Relaxed crystal structures

Zn2P2S6 (C2/m), relaxed in HSE06:
{"group": "C2/m", "cell": {"a": 5.981, "b": 10.361, "c": 7.563, "beta": 105.43}, "sites": [["Zn", "4g", 0, 0.3332, 0], ["P", "4i", 0.0507, 0, 0.1497], ["S", "4i", 0.7461, 0, 0.2196], ["S", "8j", 0.2382, 0.164, 0.2194]]}

ZnGeO3 (C2/c), relaxed in HSE06:
{"group": "C2/c", "cell": {"a": 10.12, "b": 9.463, "c": 5.456, "beta": 111.28}, "sites": [["Zn", "4e", 0, 0.8874, 0.25], ["Zn", "4e", 0, 0.2257, 0.25], ["Ge", "8f", 0.3033, 0.0873, 0.258], ["O", "8f", 0.1174, 0.0857, 0.1325], ["O", "8f", 0.3821, 0.2469, 0.3869], ["O", "8f", 0.3617, 0.044, 0.0014]]}

ZnGeO3 (C2/c), relaxed in HSEsol:
{"group": "C2/c", "cell": {"a": 9.671, "b": 9.005, "c": 5.154, "beta": 102.81}, "sites": [["Zn", "4e", 0, 0.9054, 0.25], ["Zn", "4e", 0, 0.2633, 0.25], ["Ge", "8f", 0.3005, 0.0926, 0.2193], ["O", "8f", 0.1166, 0.0894, 0.1337], ["O", "8f", 0.3832, 0.2432, 0.3868], ["O", "8f", 0.3588, 0.0666, 0.9185]]}

Zn2P2S6 (P-1), relaxed in HSE06:
{"group": "P-1", "cell": {"a": 6.009, "b": 6.163, "c": 8.012, "alpha": 98.02, "beta": 104.56, "gamma": 118.37}, "sites": [["Zn", "2i", 0.1666, 0.2578, 0.3895], ["P", "2i", 0.4672, 0.9406, 0.3531], ["S", "2i", 0.0995, 0.872, 0.2191], ["S", "2i", 0.244, 0.7668, 0.7011], ["S", "2i", 0.4982, 0.6203, 0.3146]]}

LiZnCl3 (R-3), relaxed in HSE06:
{"group": "R-3", "cell": {"a": 6.27, "c": 17.416}, "sites": [["Li", "6c", 0, 0, 0.3552], ["Zn", "6c", 0, 0, 0.1563], ["Cl", "18f", 0.3203, 0.0133, 0.2471]]}

ZnSiS3 (C2/m), relaxed in HSE06:
{"group": "C2/m", "cell": {"a": 10.67, "b": 6.639, "c": 8.133, "beta": 124.82}, "sites": [["Zn", "4h", 0, 0.2537, 0.5], ["Si", "4i", 0.1291, 0, 0.195], ["S", "4g", 0, 0.2437, 0], ["S", "4i", 0.1452, 0, 0.4696], ["S", "4i", 0.3497, 0, 0.2512]]}

ZnSiS3 (P-1), relaxed in HSE06:
{"group": "P-1", "cell": {"a": 6.168, "b": 6.585, "c": 8.199, "alpha": 85.08, "beta": 122.3, "gamma": 120.62}, "sites": [["Zn", "2i", 0.0057, 0.2579, 0.4966], ["Si", "2i", 0.2548, 0.1379, 0.1925], ["S", "2i", -0.0743, 0.2087, -0.0317], ["S", "2i", 0.2865, 0.136, 0.4651], ["S", "2i", 0.6959, 0.3836, 0.2493]]}

ZnTiO3 (C2/m), relaxed in HSE06:
{"group": "I2/m", "cell": {"a": 5.889, "b": 5.966, "c": 25.226, "beta": 90.85}, "sites": [["Zn", "2a", 0, 0, 0], ["Zn", "2d", 0.5, 0, 0], ["Zn", "4i", 0.247, 0.5, 0.0359], ["Zn", "4i", 0.2773, 0, 0.1298], ["Zn", "4i", 0.7348, 0, 0.2067], ["Ti", "8j", 0.7718, 0.2502, 0.0871], ["Ti", "4e", 0.25, 0.25, 0.25], ["Ti", "4i", 0.4909, 0.5, 0.1647], ["O", "8j", 0.7521, 0.2373, 0.0095], ["O", "8j", 0.273, 0.2687, 0.174], ["O", "8j", 0.7244, 0.2669, 0.1608], ["O", "4i", 0.9828, 0, 0.0892], ["O", "4i", 0.5402, 0, 0.0835], ["O", "4i", 0.5206, 0.5, 0.0881], ["O", "4i", 0.9712, 0.5, 0.0818], ["O", "4i", 0.4825, 0.5, 0.2477], ["O", "4i", 0.0426, 0.5, 0.2515]]}

ZnTiO3 (R3c), relaxed in HSE06:
{"group": "R3c", "cell": {"a": 5.081, "c": 13.731}, "sites": [["Zn", "6a", 0, 0, 0.283], ["Ti", "6a", 0, 0, 0.0039], ["O", "18b", 0.0452, 0.3423, 0.0666]]}
